Relaxed structures from a DFT study of these cases:
- Mo(CO)6 adsorbed on a full inhibitor layer of methanesulfonic acid (bound by MeSO3H + OH* → CH3SO3* + H2O; 3.6 per nm²) on amorphous Al2O3 with 7.2 OH per nm²
- the reaction [CH3O3S]* + Mo(CO)6 → [CH3O3S]Mo(CO)5* + CO at a full inhibitor layer of methanesulfonic acid (bound by MeSO3H + OH* → CH3SO3* + H2O; 3.6 per nm²) on amorphous Al2O3 with 7.2 OH per nm²
- the reaction Mo(CO)6 → Mo(CO)5* + CO at a full inhibitor layer of methanesulfonic acid (bound by MeSO3H + OH* → CH3SO3* + H2O; 3.6 per nm²) on amorphous Al2O3 with 7.2 OH per nm²
- Mo(CO)6 adsorbed on a full inhibitor layer of methanesulfonic acid (bound by MeSO3H + OH* → CH3SO3* + H2O; 3.6 per nm²), less one molecule per cell, on amorphous Al2O3 with 7.2 OH per nm²
- the reaction [CH3O3S]* + Mo(CO)6 → [CH3O3S]Mo(CO)5* + CO at a full inhibitor layer of methanesulfonic acid (bound by MeSO3H + OH* → CH3SO3* + H2O; 3.6 per nm²), less one molecule per cell, on amorphous Al2O3 with 7.2 OH per nm²
- the reaction Mo(CO)6 → Mo(CO)5* + CO at a full inhibitor layer of methanesulfonic acid (bound by MeSO3H + OH* → CH3SO3* + H2O; 3.6 per nm²), less one molecule per cell, on amorphous Al2O3 with 7.2 OH per nm²

They can include metastable forms and reference structures, such as a clean host or a free molecule. Learned potentials proposed many of the starting structures, and made any amorphous part.

A slab (Al36C8H20MoO72S3), relaxed in r2SCAN+rVV10 with the first 52 atoms held:
140
Lattice="10.3634 0 0 -0.0736 10.699 0 0 0 30" pbc="T T F"
H 0.559 4.656 6
H 9.607 0.713 6.199
H 5.632 10.403 6.731
O 0.467 5.129 6.829
O 9.748 10.666 6.761
H 9.216 6.821 7.071
O 5.081 10.394 7.52
H 5.85 3.325 7.611
H 1.074 0.032 7.696
O 8.667 6.339 7.703
O 9.895 2.857 7.856
O 7.309 9.059 7.923
O 7.394 1.112 8.008
O 5.21 2.731 8.013
O 2.407 3.369 8.13
Al 9.449 4.684 8.081
Al 1.776 5.05 8.104
O 2.843 6.349 8.106
Al 8.641 10.293 8.097
O 1.708 0.529 8.281
Al 1.059 2.227 8.485
Al 5.694 1.061 8.626
O 7.882 4.029 8.639
O 9.609 8.793 8.656
Al 8.473 2.212 8.85
Al 5.698 9.097 8.78
Al 8.071 7.672 8.858
O 3.776 9.044 9.201
Al 3.864 3.176 9.336
O 0.419 4.942 9.326
O 9.387 0.712 9.424
Al 3.141 7.388 9.432
O 4.031 1.361 9.509
O 6.329 7.542 9.528
Al 2.936 10.63 9.5
O 5.972 10.427 9.972
Al 6.879 4.149 10.114
O 0.801 2.328 10.245
O 5.134 4.168 10.174
Al 10.305 8.272 10.16
O 1.593 7.613 10.329
O 9.011 7.104 10.36
O 7.605 2.534 10.503
O 2.728 4.054 10.619
Al 0.226 0.58 10.739
O 4.096 6.629 10.674
Al 0.954 4.024 10.781
O 1.936 10.629 10.955
O 7.274 5.504 11.122
Al 5.875 6.843 11.183
O 9.971 9.604 11.252
Al 4.009 4.947 11.604
Al 5.901 10.045 11.632
Al 8.882 5.939 11.721
O 10.072 4.578 11.942
Al 8.078 1.846 12.063
Al 1.999 7.263 12.072
O 9.763 1.297 12.196
O 6.416 8.425 12.21
O 6.956 0.528 12.504
O 2.475 5.635 12.585
O 5.214 6.002 12.634
O 4.466 10.53 12.648
O 0.347 7.503 12.723
Al 2.574 10.444 12.675
O 4.46 3.594 12.778
Al 10.115 9.177 12.917
O 2.798 8.57 12.997
O 7.577 3.078 13.154
O 2.352 1.458 13.345
O 8.683 6.036 13.493
O 0.939 10.26 13.53
Al 0.409 1.261 13.73
Al 6.01 3.444 13.745
Al 5.73 0.486 13.839
Al 3.536 2.577 13.875
Al 9.704 4.454 13.85
Al 7.109 8.452 13.927
O 8.846 8.691 14.007
O 0.113 2.91 14.283
Al 2.268 5.35 14.33
Al 5.137 6.184 14.36
O 5.128 1.962 14.465
Al 9.941 7.077 14.49
O 0.592 5.57 14.595
Al 2.751 8.245 14.771
O 6.588 10.008 14.788
O 9.425 0.801 14.909
O 6.031 4.758 14.856
O 3.449 6.6 14.856
O 6.425 7.214 14.92
O 2.835 3.795 14.954
O 8.649 4.2 15.318
O 1.041 8.092 15.293
H 4.705 9.248 15.526
Al 9.164 2.534 15.592
Al 7.536 5.573 15.58
O 3.755 9.423 15.612
Al 8.056 0.064 15.674
H 2.432 3.57 15.866
O 8.864 6.795 15.934
H 0.779 8.752 15.988
O 7.54 1.715 16.09
H 6.827 2.165 16.606
H 9.014 7.139 16.836
H -0.019 5.33 17.107
O 8.288 9.732 17.057
O 9.99 2.427 17.174
O 0.349 9.863 17.159
O 5.634 3.149 17.273
O 1.879 3.34 17.275
O 7.032 5.157 17.289
O 4.605 5.379 17.255
S 5.7 4.543 17.684
S 9.536 9.429 17.895
S 0.608 3.251 17.994
C 5.737 8.171 17.957
C 10.256 4.85 18.077
C 2.852 7.698 18.062
Mo 4.085 9.328 18.06
O 2.19 6.775 18.188
O 6.701 7.617 18.244
O 9.519 8.033 18.259
C 5.49 0.136 18.385
H 9.21 4.738 18.353
O 6.297 0.846 18.79
H 0.434 5.406 18.834
C 2.618 10.51 18.848
H 9.475 0.757 19.061
O 0.675 2.723 19.32
C 9.317 10.404 19.331
C 5.77 4.564 19.443
O 2.006 0.363 19.577
H 8.334 10.164 19.732
H 6.605 3.944 19.764
H 4.828 4.148 19.799
H 5.893 5.592 19.776
C 4.369 8.964 19.937
H 10.104 10.134 20.03
O 4.56 8.722 21.05

A slab (Al36C3H20O67S3), relaxed in r2SCAN+rVV10 with the first 52 atoms held:
129
Lattice="10.3634 0 0 -0.0736 10.699 0 0 0 27.5" pbc="T T F"
H 0.559 4.656 6
H 9.607 0.713 6.199
H 5.632 10.403 6.731
O 0.467 5.129 6.829
O 9.748 10.666 6.761
H 9.216 6.821 7.071
O 5.081 10.394 7.52
H 5.85 3.325 7.611
H 1.074 0.032 7.696
O 8.667 6.339 7.703
O 9.895 2.857 7.856
O 7.309 9.059 7.923
O 7.394 1.112 8.008
O 5.21 2.731 8.013
O 2.407 3.369 8.13
Al 9.449 4.684 8.081
Al 1.776 5.05 8.104
O 2.843 6.349 8.106
Al 8.641 10.293 8.097
O 1.708 0.529 8.281
Al 1.059 2.227 8.485
Al 5.694 1.061 8.626
O 7.882 4.029 8.639
O 9.609 8.793 8.656
Al 8.473 2.212 8.85
Al 5.698 9.097 8.78
Al 8.071 7.672 8.858
O 3.776 9.044 9.201
Al 3.864 3.176 9.336
O 0.419 4.942 9.326
O 9.387 0.712 9.424
Al 3.141 7.388 9.432
O 4.031 1.361 9.509
O 6.329 7.542 9.528
Al 2.936 10.63 9.5
O 5.972 10.427 9.972
Al 6.879 4.149 10.114
O 0.801 2.328 10.245
O 5.134 4.168 10.174
Al 10.305 8.272 10.16
O 1.593 7.613 10.329
O 9.011 7.104 10.36
O 7.605 2.534 10.503
O 2.728 4.054 10.619
Al 0.226 0.58 10.739
O 4.096 6.629 10.674
Al 0.954 4.024 10.781
O 1.936 10.629 10.955
O 7.274 5.504 11.122
Al 5.875 6.843 11.183
O 9.971 9.604 11.252
Al 4.009 4.947 11.604
Al 5.897 10.074 11.638
Al 8.884 5.936 11.725
O 10.076 4.576 11.949
Al 1.99 7.245 12.044
Al 8.052 1.843 12.083
O 9.746 1.291 12.208
O 6.41 8.443 12.22
O 6.904 0.555 12.555
O 2.489 5.636 12.585
O 5.218 5.999 12.635
O 4.437 10.537 12.602
O 4.521 3.576 12.741
O 0.34 7.485 12.712
Al 2.569 10.444 12.679
O 2.786 8.556 12.916
Al 10.121 9.171 12.912
O 7.617 3.1 13.19
O 2.323 1.483 13.303
O 8.682 6.013 13.51
O 0.935 10.258 13.535
Al 0.406 1.263 13.738
Al 3.551 2.571 13.791
Al 6.028 3.421 13.778
Al 5.619 0.392 13.912
Al 9.675 4.438 13.865
Al 7.116 8.472 13.932
O 8.861 8.676 14.007
O 0.094 2.909 14.32
Al 2.284 5.382 14.323
Al 5.157 6.187 14.353
O 5.107 1.942 14.477
Al 9.958 7.066 14.478
O 0.601 5.551 14.591
Al 2.757 8.306 14.679
O 6.629 10.008 14.809
O 2.879 3.818 14.873
O 6.005 4.741 14.906
O 3.472 6.654 14.861
O 6.482 7.181 14.893
O 9.45 0.802 14.962
O 3.606 9.759 15.166
O 1.071 8.068 15.27
O 8.637 4.211 15.386
Al 9.172 2.54 15.633
Al 7.539 5.626 15.563
Al 8.066 0.063 15.692
H 2.459 3.364 15.683
O 8.919 6.798 15.942
H 0.796 8.715 15.966
H 3.41 10.188 16.004
O 7.579 1.71 16.179
H 6.931 2.184 16.745
O 2.005 2.361 16.72
H 0.752 4.949 16.914
H 9.086 7.077 16.858
O 8.293 9.738 17.103
O 0.368 9.753 17.222
O 9.996 2.481 17.256
O 6.961 5.538 17.305
O 4.544 5.205 17.514
S 1.036 2.767 17.744
O 6.07 3.289 17.719
C 1.109 4.527 17.856
S 5.843 4.713 17.905
S 9.521 9.4 17.943
H 2.146 4.805 18.051
O 9.416 8.027 18.375
H 0.457 4.84 18.67
H 9.476 0.786 18.997
O 1.232 2.189 19.039
C 9.377 10.453 19.339
C 6.056 5.037 19.628
H 5.93 6.105 19.793
H 8.442 10.211 19.84
H 7.053 4.716 19.92
H 10.232 10.257 19.982
H 5.296 4.471 20.163

A slab (Al36C9H20MoO73S3), relaxed in r2SCAN+rVV10 with the first 52 atoms held:
142
Lattice="10.3634 0 0 -0.0736 10.699 0 0 0 30" pbc="T T F"
H 0.559 4.656 6
H 9.607 0.713 6.199
H 5.632 10.403 6.731
O 0.467 5.129 6.829
O 9.748 10.666 6.761
H 9.216 6.821 7.071
O 5.081 10.394 7.52
H 5.85 3.325 7.611
H 1.074 0.032 7.696
O 8.667 6.339 7.703
O 9.895 2.857 7.856
O 7.309 9.059 7.923
O 7.394 1.112 8.008
O 5.21 2.731 8.013
O 2.407 3.369 8.13
Al 9.449 4.684 8.081
Al 1.776 5.05 8.104
O 2.843 6.349 8.106
Al 8.641 10.293 8.097
O 1.708 0.529 8.281
Al 1.059 2.227 8.485
Al 5.694 1.061 8.626
O 7.882 4.029 8.639
O 9.609 8.793 8.656
Al 8.473 2.212 8.85
Al 5.698 9.097 8.78
Al 8.071 7.672 8.858
O 3.776 9.044 9.201
Al 3.864 3.176 9.336
O 0.419 4.942 9.326
O 9.387 0.712 9.424
Al 3.141 7.388 9.432
O 4.031 1.361 9.509
O 6.329 7.542 9.528
Al 2.936 10.63 9.5
O 5.972 10.427 9.972
Al 6.879 4.149 10.114
O 0.801 2.328 10.245
O 5.134 4.168 10.174
Al 10.305 8.272 10.16
O 1.593 7.613 10.329
O 9.011 7.104 10.36
O 7.605 2.534 10.503
O 2.728 4.054 10.619
Al 0.226 0.58 10.739
O 4.096 6.629 10.674
Al 0.954 4.024 10.781
O 1.936 10.629 10.955
O 7.274 5.504 11.122
Al 5.875 6.843 11.183
O 9.971 9.604 11.252
Al 4.009 4.947 11.604
Al 5.894 10.08 11.639
Al 8.884 5.933 11.724
O 10.088 4.584 11.953
Al 2.001 7.255 12.048
Al 8.033 1.831 12.089
O 9.736 1.292 12.196
O 6.408 8.442 12.215
O 6.887 0.548 12.574
O 2.499 5.647 12.593
O 5.224 5.997 12.631
O 4.42 10.542 12.575
O 0.357 7.5 12.725
Al 2.567 10.454 12.666
O 4.504 3.589 12.767
O 2.797 8.565 12.921
Al 10.125 9.18 12.912
O 7.608 3.08 13.208
O 2.314 1.493 13.306
O 8.702 6.023 13.507
O 0.94 10.267 13.529
Al 0.396 1.267 13.715
Al 3.537 2.577 13.814
Al 6.02 3.396 13.8
Al 5.56 0.346 13.944
Al 9.709 4.463 13.874
Al 7.125 8.467 13.92
O 8.869 8.684 14.007
O 0.093 2.909 14.31
Al 2.301 5.409 14.334
Al 5.178 6.174 14.347
O 5.084 1.924 14.473
Al 9.981 7.085 14.48
O 0.621 5.57 14.604
Al 2.806 8.327 14.682
O 6.621 9.982 14.804
O 9.428 0.796 14.917
O 2.875 3.832 14.898
O 6.015 4.73 14.919
O 3.504 6.665 14.873
O 6.502 7.17 14.882
O 3.726 9.769 15.119
O 1.117 8.1 15.281
O 8.654 4.225 15.384
Al 9.122 2.529 15.564
Al 7.551 5.639 15.559
Al 8.057 0.049 15.669
H 2.453 3.582 15.768
O 8.942 6.809 15.932
H 0.841 8.719 15.999
H 3.707 10.149 16.005
O 7.535 1.7 16.111
H 7.022 2.148 16.821
H 9.049 7.153 16.837
O 8.284 9.743 17.086
O 9.952 2.381 17.19
O 1.818 3.389 17.188
O 4.267 1.156 17.288
O 7.024 5.61 17.309
O 0.353 9.757 17.292
H 10.026 5.175 17.44
O 4.773 4.726 17.694
S 0.623 3.129 17.964
O 6.744 3.297 18.049
S 9.483 9.386 17.963
S 6.156 4.633 18.077
C 3.77 1.507 18.269
O 9.364 7.997 18.345
C 10.255 4.667 18.376
H 9.345 4.463 18.937
H 0.607 5.235 18.969
H 9.434 0.73 19.085
O 0.867 2.385 19.199
C 9.265 10.388 19.383
C 6.351 5.222 19.73
H 5.843 6.18 19.815
H 8.279 10.178 19.795
H 7.412 5.324 19.942
Mo 2.938 1.828 20.092
O 2.278 9.403 20.12
H 10.045 10.122 20.094
C 2.471 10.535 20.095
C 3.192 3.872 20.189
O 3.238 5.006 20.33
H 5.904 4.488 20.397
C 4.713 1.489 20.824
O 5.786 1.306 21.218
C 8.858 2.867 21.289
O 9.064 1.865 21.758
C 2.189 1.892 22
O 1.846 1.872 23.092

A slab (Al36C8H20MoO72S3), relaxed in r2SCAN+rVV10 with the first 52 atoms held:
140
Lattice="10.3634 0 0 -0.0736 10.699 0 0 0 30" pbc="T T F"
H 0.559 4.656 6
H 9.607 0.713 6.199
H 5.632 10.403 6.731
O 0.467 5.129 6.829
O 9.748 10.666 6.761
H 9.216 6.821 7.071
O 5.081 10.394 7.52
H 5.85 3.325 7.611
H 1.074 0.032 7.696
O 8.667 6.339 7.703
O 9.895 2.857 7.856
O 7.309 9.059 7.923
O 7.394 1.112 8.008
O 5.21 2.731 8.013
O 2.407 3.369 8.13
Al 9.449 4.684 8.081
Al 1.776 5.05 8.104
O 2.843 6.349 8.106
Al 8.641 10.293 8.097
O 1.708 0.529 8.281
Al 1.059 2.227 8.485
Al 5.694 1.061 8.626
O 7.882 4.029 8.639
O 9.609 8.793 8.656
Al 8.473 2.212 8.85
Al 5.698 9.097 8.78
Al 8.071 7.672 8.858
O 3.776 9.044 9.201
Al 3.864 3.176 9.336
O 0.419 4.942 9.326
O 9.387 0.712 9.424
Al 3.141 7.388 9.432
O 4.031 1.361 9.509
O 6.329 7.542 9.528
Al 2.936 10.63 9.5
O 5.972 10.427 9.972
Al 6.879 4.149 10.114
O 0.801 2.328 10.245
O 5.134 4.168 10.174
Al 10.305 8.272 10.16
O 1.593 7.613 10.329
O 9.011 7.104 10.36
O 7.605 2.534 10.503
O 2.728 4.054 10.619
Al 0.226 0.58 10.739
O 4.096 6.629 10.674
Al 0.954 4.024 10.781
O 1.936 10.629 10.955
O 7.274 5.504 11.122
Al 5.875 6.843 11.183
O 9.971 9.604 11.252
Al 4.009 4.947 11.604
Al 5.895 10.084 11.638
Al 8.885 5.932 11.729
O 10.087 4.579 11.957
Al 1.996 7.251 12.046
Al 8.035 1.831 12.091
O 9.738 1.289 12.208
O 6.405 8.447 12.219
O 6.876 0.558 12.573
O 2.496 5.642 12.587
O 5.22 5.999 12.633
O 4.41 10.54 12.561
O 4.531 3.58 12.738
O 0.35 7.488 12.722
Al 2.558 10.447 12.661
O 2.785 8.56 12.925
Al 10.124 9.174 12.913
O 7.628 3.095 13.205
O 2.313 1.489 13.279
O 8.695 6.006 13.517
O 0.935 10.263 13.539
Al 0.396 1.262 13.735
Al 3.554 2.562 13.76
Al 6.033 3.395 13.788
Al 5.53 0.328 13.945
Al 9.691 4.443 13.878
Al 7.123 8.475 13.926
O 8.868 8.672 14.003
O 0.107 2.907 14.335
Al 2.296 5.399 14.324
Al 5.178 6.174 14.349
O 5.09 1.924 14.462
Al 9.975 7.075 14.484
O 0.619 5.558 14.61
Al 2.806 8.316 14.688
O 6.621 10 14.799
O 2.881 3.816 14.851
O 6.016 4.725 14.913
O 3.497 6.651 14.87
O 6.5 7.172 14.881
O 9.424 0.804 14.954
O 3.766 9.754 15.081
O 1.111 8.1 15.281
O 8.659 4.213 15.408
Al 9.174 2.537 15.63
H 2.425 3.335 15.593
Al 7.557 5.632 15.558
Al 8.029 0.077 15.691
O 8.939 6.806 15.938
H 0.823 8.72 15.988
H 3.816 10.064 15.991
O 7.603 1.733 16.217
O 2.018 2.083 16.547
H 6.996 2.18 16.841
H 9.089 7.077 16.859
O 8.161 9.693 17.075
O 5.123 0.747 17.199
O 10.065 2.414 17.258
H 1.1 4.742 17.258
O 6.979 5.613 17.293
O 0.214 9.807 17.272
S 1.141 2.44 17.655
O 4.631 5.019 17.669
O 6.398 3.354 18.036
O 2.77 8.46 17.969
S 9.366 9.395 17.959
C 4.376 0.795 18.076
C 1.458 4.119 18.082
S 5.999 4.755 18.055
H 2.532 4.248 18.228
O 9.314 8.016 18.38
C 2.749 9.424 18.597
O 1.32 1.614 18.843
H 9.14 0.756 19.031
H 0.896 4.35 18.985
C 9.096 10.418 19.36
Mo 3.156 0.444 19.64
C 6.239 5.354 19.697
H 5.999 6.416 19.704
H 8.152 10.112 19.81
H 7.279 5.197 19.971
H 9.923 10.261 20.048
H 5.576 4.803 20.358
C 4.621 10.225 20.397
C 3.757 2.138 20.633
O 5.559 9.688 20.811
O 4.165 3.038 21.211
C 1.986 10.478 21.253
O 1.461 10.034 22.168
